Relaxed structures: I-42d CuPN2(101) on C2/m SrBi2O4(100)

4 cells of CuPN2(101) on 3 of SrBi2O4(100), with [010] along [010]; the film is strained by +2.1% and −2.5% in the plane and +0.5% along its normal. The learned potential PET-MAD placed the film on the substrate, for up to three pairs of terminations. DFT then relaxed up to 6 Å on each side of the interface, with the rest of the substrate held and the rest of the film rigid, and the same atoms of each slab alone.

The interface (24 Bi, 40 Cu, 80 N, 48 O, 40 P and 12 Sr atoms), relaxed in r2SCAN+rVV10:
244
Lattice="4.3374 0 0 0 18.107 0 0 0 51.2" pbc="T T F"
Bi 2.169 3.102 6.607
Bi 2.169 9.137 6.607
Bi 2.169 15.173 6.607
O 0.003 3.734 6.905
O 0.003 9.77 6.905
O 0.003 15.806 6.905
O 2.171 5.21 6.951
Bi 4.337 5.894 7.033
O 2.171 11.246 6.951
Bi 4.337 11.93 7.033
O 2.171 17.282 6.951
Bi 4.337 17.965 7.033
O 2.171 2.382 8.502
O 2.171 8.418 8.502
O 2.171 14.454 8.502
O 0.001 5.843 9.046
O 0.001 11.879 9.046
O 0.001 17.914 9.046
Sr 0.001 3.428 9.666
Sr 0.001 9.464 9.666
Sr 0.001 15.499 9.666
Sr 2.17 0.557 10.187
Sr 2.17 6.593 10.187
Sr 2.17 12.628 10.187
O 2.169 4.189 10.815
O 2.169 10.224 10.815
O 2.169 16.26 10.815
O 0 1.597 11.355
O 0 7.633 11.355
O 0 13.669 11.355
Bi 2.169 4.112 12.83
Bi 2.169 10.148 12.83
Bi 2.169 16.184 12.83
O 2.169 0.244 12.983
O 0 4.797 12.977
O 2.169 6.28 12.983
O 0 10.832 12.977
O 2.169 12.316 12.983
O 0 16.868 12.977
Bi 0 0.891 13.269
Bi 0 6.927 13.269
Bi 0 12.962 13.269
Bi 0 3.786 16.158
Bi 0 9.822 16.158
Bi 0 15.857 16.158
O 2.169 4.433 16.445
O 2.169 10.468 16.445
O 2.169 16.504 16.445
O 0 5.916 16.451
O 0 11.952 16.451
O 0 17.987 16.451
Bi 2.169 0.565 16.597
Bi 2.169 6.6 16.597
Bi 2.169 12.636 16.597
O 0 3.08 18.072
O 0 9.115 18.072
O 0 15.151 18.072
O 2.166 0.565 18.621
O 2.183 6.534 18.607
O 2.158 12.475 18.594
Sr 2.189 4.108 19.17
Sr 2.169 10.087 19.244
Sr 2.157 16.242 19.234
Sr 4.318 13.237 19.653
Sr 4.336 1.284 19.827
Sr 0.023 7.285 19.787
O 0.036 4.895 20.311
O 4.331 10.773 20.391
O 4.324 16.983 20.404
O 2.13 14.349 20.754
O 2.222 8.214 20.99
O 2.155 2.437 21.09
O 4.305 13.023 22.227
Bi 0.109 4.641 22.318
Bi 4.31 10.867 22.404
Bi 4.321 16.924 22.42
O 2.154 17.603 22.421
O 0.098 6.827 22.524
O 2.145 11.52 22.454
O 4.323 0.976 22.557
Bi 2.066 13.627 22.625
Bi 2.155 1.557 22.947
O 2.279 5.309 22.886
Bi 2.221 7.547 22.904
Cu 2.501 5.047 24.778
Cu 2.801 14.184 24.995
N 4.232 13.01 25.242
N 4.093 4.056 25.251
Cu 2.945 2.568 25.738
Cu 2.965 11.652 25.814
N 3.86 0.926 26.431
N 3.878 9.981 26.45
N 1.696 5.454 26.491
P 2.746 8.742 26.506
N 1.689 14.551 26.529
P 2.738 17.784 26.484
P 0.552 4.279 26.619
P 0.6 13.325 26.632
N 1.341 2.832 27.067
N 3.509 7.372 27.14
N 1.383 11.88 27.117
N 3.515 16.437 27.156
P 0.593 1.419 27.543
P 2.782 5.994 27.591
P 0.611 10.471 27.566
P 2.794 15.056 27.61
N 1.704 0.222 27.796
N 1.711 9.264 27.817
N 3.884 4.769 27.863
N 3.897 13.822 27.865
Cu 2.753 3.184 28.529
Cu 0.594 7.755 28.514
Cu 0.6 16.825 28.516
Cu 2.785 12.254 28.555
N 4.193 1.733 29.032
N 4.198 10.782 29.042
N 2.015 6.251 29.055
N 2.022 15.311 29.069
Cu 2.769 0.284 29.474
Cu 0.626 4.783 29.526
Cu 2.777 9.336 29.493
Cu 0.631 13.846 29.532
N 1.692 3.232 30.331
N 3.861 7.763 30.323
N 1.692 12.287 30.335
N 3.862 16.821 30.325
P 0.598 2.002 30.475
P 2.767 6.528 30.478
P 0.601 11.056 30.481
P 2.771 15.585 30.487
N 1.332 0.603 30.981
N 3.5 5.13 30.981
N 1.332 9.656 30.981
N 3.5 14.183 30.981
P 2.781 3.725 31.468
P 0.612 8.252 31.468
P 2.781 12.779 31.468
P 0.612 17.306 31.468
N 3.855 2.485 31.625
N 1.686 7.012 31.625
N 3.855 11.539 31.625
N 1.686 16.066 31.625
Cu 2.784 0.898 32.445
Cu 0.615 5.425 32.445
Cu 2.784 9.951 32.445
Cu 0.615 14.478 32.445
N 2.05 3.991 32.917
N 4.219 8.517 32.917
N 2.05 13.044 32.917
N 4.219 17.571 32.917
Cu 0.614 2.549 33.39
Cu 2.783 7.076 33.39
Cu 0.614 11.603 33.39
Cu 2.783 16.13 33.39
N 1.687 0.97 34.208
N 3.855 5.496 34.208
N 1.687 10.023 34.208
N 3.855 14.55 34.208
P 2.782 4.255 34.366
P 0.613 8.782 34.366
P 2.782 13.309 34.366
P 0.613 17.836 34.366
N 3.5 2.848 34.849
N 1.332 7.375 34.849
N 3.5 11.902 34.849
N 1.332 16.428 34.849
P 2.781 1.444 35.337
P 0.612 5.971 35.337
P 2.781 10.498 35.337
P 0.612 15.024 35.337
N 3.855 0.204 35.493
N 1.686 4.731 35.493
N 3.855 9.258 35.493
N 1.686 13.784 35.493
Cu 0.615 3.143 36.313
Cu 2.784 7.67 36.313
Cu 0.615 12.197 36.313
Cu 2.784 16.724 36.313
N 2.05 1.709 36.786
N 4.219 6.236 36.786
N 2.05 10.763 36.786
N 4.219 15.29 36.786
Cu 0.614 0.268 37.259
Cu 2.783 4.795 37.259
Cu 0.614 9.322 37.259
Cu 2.783 13.848 37.259
N 3.855 3.215 38.077
N 1.687 7.742 38.077
N 3.855 12.269 38.077
N 1.687 16.795 38.077
P 2.782 1.974 38.235
P 0.613 6.501 38.235
P 2.782 11.028 38.235
P 0.613 15.554 38.235
N 3.5 0.567 38.718
N 1.332 5.094 38.718
N 3.5 9.62 38.718
N 1.332 14.147 38.718
P 0.603 3.692 39.221
P 2.771 8.22 39.226
P 0.603 12.745 39.221
P 2.771 17.274 39.226
N 1.692 2.458 39.372
N 3.86 6.984 39.368
N 1.692 11.511 39.372
N 3.86 16.038 39.368
Cu 0.602 0.86 40.18
Cu 2.786 5.405 40.173
Cu 0.602 9.913 40.18
Cu 2.786 14.458 40.173
N 4.184 3.987 40.632
N 2.026 8.505 40.646
N 4.184 13.04 40.632
N 2.026 17.558 40.646
Cu 2.796 2.537 41.197
Cu 0.632 7.058 41.154
Cu 2.796 11.591 41.197
Cu 0.632 16.112 41.154
N 3.893 0.981 41.851
N 1.714 5.488 41.861
N 3.893 10.034 41.851
N 1.714 14.541 41.861
P 0.625 4.241 42.108
P 2.795 8.838 42.125
P 0.625 13.294 42.108
P 2.795 17.892 42.125
N 1.356 2.856 42.512
N 1.356 11.909 42.512
N 3.551 7.409 42.554
N 3.551 16.463 42.554
P 2.772 5.981 43.104
P 2.772 15.034 43.104
N 1.709 0.259 43.221
P 0.573 1.515 43.211
N 3.842 4.725 43.191
N 1.709 9.312 43.221
P 0.573 10.569 43.211
N 3.842 13.778 43.191
Cu 0.831 7.633 43.825
Cu 0.831 16.686 43.825
N 2.131 6.322 44.516
N 2.131 15.376 44.516
Cu 0.617 5.278 44.661
Cu 0.617 14.332 44.661

The strained slab of I-42d CuPN2(101) alone (40 Cu, 80 N and 40 P atoms), relaxed in r2SCAN+rVV10:
160
Lattice="4.3374 0 0 0 18.107 0 0 0 33.6" pbc="T T F"
Cu 2.704 4.912 6.906
Cu 2.704 13.965 6.906
N 4.239 3.946 7.137
N 4.239 13 7.137
Cu 2.977 2.574 7.758
Cu 2.977 11.627 7.758
N 3.873 0.925 8.412
N 1.675 5.498 8.43
N 3.873 9.979 8.412
N 1.675 14.552 8.43
P 0.587 4.266 8.544
P 2.745 8.742 8.464
P 0.587 13.32 8.544
P 2.745 17.795 8.464
N 1.373 2.829 9.053
N 3.514 7.382 9.103
N 1.373 11.882 9.053
N 3.514 16.435 9.103
P 0.609 1.419 9.518
P 2.782 6 9.531
P 0.609 10.473 9.518
P 2.782 15.053 9.531
N 1.708 0.214 9.776
N 3.883 4.763 9.775
N 1.708 9.268 9.776
N 3.884 13.816 9.775
Cu 2.774 3.201 10.498
Cu 0.599 7.753 10.471
Cu 2.774 12.255 10.498
Cu 0.599 16.806 10.471
N 4.196 1.734 10.993
N 2.02 6.244 11.003
N 4.196 10.787 10.993
N 2.02 15.297 11.003
Cu 2.777 0.291 11.451
Cu 0.615 4.79 11.457
Cu 2.777 9.345 11.451
Cu 0.615 13.844 11.457
N 1.69 3.234 12.283
N 3.861 7.762 12.271
N 1.69 12.288 12.283
N 3.861 16.815 12.271
P 0.601 2.003 12.431
P 2.767 6.525 12.427
P 0.601 11.056 12.431
P 2.767 15.579 12.427
N 1.331 0.6 12.93
N 3.5 5.127 12.93
N 1.331 9.654 12.93
N 3.5 14.18 12.93
P 2.78 3.723 13.418
P 0.611 8.249 13.418
P 2.78 12.776 13.418
P 0.611 17.303 13.418
N 3.854 2.482 13.574
N 1.686 7.009 13.574
N 3.854 11.536 13.574
N 1.686 16.063 13.574
Cu 2.784 0.895 14.394
Cu 0.615 5.422 14.394
Cu 2.784 9.949 14.394
Cu 0.615 14.475 14.394
N 2.049 3.988 14.866
N 4.218 8.514 14.866
N 2.049 13.041 14.866
N 4.218 17.568 14.866
Cu 0.613 2.547 15.339
Cu 2.782 7.073 15.339
Cu 0.613 11.6 15.339
Cu 2.782 16.127 15.339
N 1.686 0.967 16.157
N 3.855 5.494 16.157
N 1.686 10.02 16.157
N 3.855 14.547 16.157
P 2.781 4.253 16.315
P 0.613 8.779 16.315
P 2.781 13.306 16.315
P 0.613 17.833 16.315
N 3.5 2.845 16.799
N 1.331 7.372 16.799
N 3.5 11.899 16.799
N 1.331 16.426 16.799
P 2.78 1.441 17.286
P 0.611 5.968 17.286
P 2.78 10.495 17.286
P 0.611 15.022 17.286
N 3.854 0.201 17.443
N 1.686 4.728 17.443
N 3.854 9.255 17.443
N 1.686 13.781 17.443
Cu 0.615 3.141 18.262
Cu 2.784 7.667 18.262
Cu 0.615 12.194 18.262
Cu 2.784 16.721 18.262
N 2.049 1.707 18.735
N 4.218 6.233 18.735
N 2.049 10.76 18.735
N 4.218 15.287 18.735
Cu 0.613 0.265 19.208
Cu 2.782 4.792 19.208
Cu 0.613 9.319 19.208
Cu 2.782 13.846 19.208
N 3.855 3.212 20.026
N 1.686 7.739 20.026
N 3.855 12.266 20.026
N 1.686 16.793 20.026
P 2.781 1.971 20.184
P 0.613 6.498 20.184
P 2.781 11.025 20.184
P 0.613 15.552 20.184
N 3.5 0.564 20.667
N 1.331 5.091 20.667
N 3.5 9.618 20.667
N 1.331 14.144 20.667
P 0.602 3.689 21.171
P 2.77 8.217 21.175
P 0.602 12.742 21.171
P 2.77 17.271 21.175
N 1.691 2.455 21.321
N 3.859 6.981 21.317
N 1.691 11.508 21.321
N 3.859 16.035 21.317
Cu 0.601 0.857 22.129
Cu 2.786 5.402 22.122
Cu 0.601 9.91 22.129
Cu 2.786 14.456 22.122
N 4.183 3.984 22.581
N 2.025 8.502 22.595
N 4.183 13.038 22.581
N 2.025 17.555 22.595
Cu 2.795 2.534 23.146
Cu 0.631 7.056 23.103
Cu 2.795 11.588 23.146
Cu 0.631 16.109 23.103
N 3.892 0.978 23.8
N 1.713 5.485 23.81
N 3.892 10.031 23.8
N 1.713 14.539 23.81
P 0.624 4.238 24.057
P 2.794 8.836 24.074
P 0.624 13.292 24.057
P 2.794 17.889 24.074
N 1.356 2.853 24.462
N 3.55 7.406 24.503
N 1.356 11.907 24.462
N 3.55 16.46 24.503
N 3.841 4.722 25.14
P 2.771 5.978 25.053
N 3.841 13.775 25.14
P 2.771 15.031 25.053
N 1.709 0.256 25.17
P 0.572 1.512 25.16
N 1.709 9.309 25.17
P 0.572 10.566 25.16
Cu 0.83 7.63 25.774
Cu 0.83 16.683 25.774
N 2.13 6.319 26.465
N 2.13 15.373 26.465
Cu 0.616 5.276 26.61
Cu 0.616 14.329 26.61
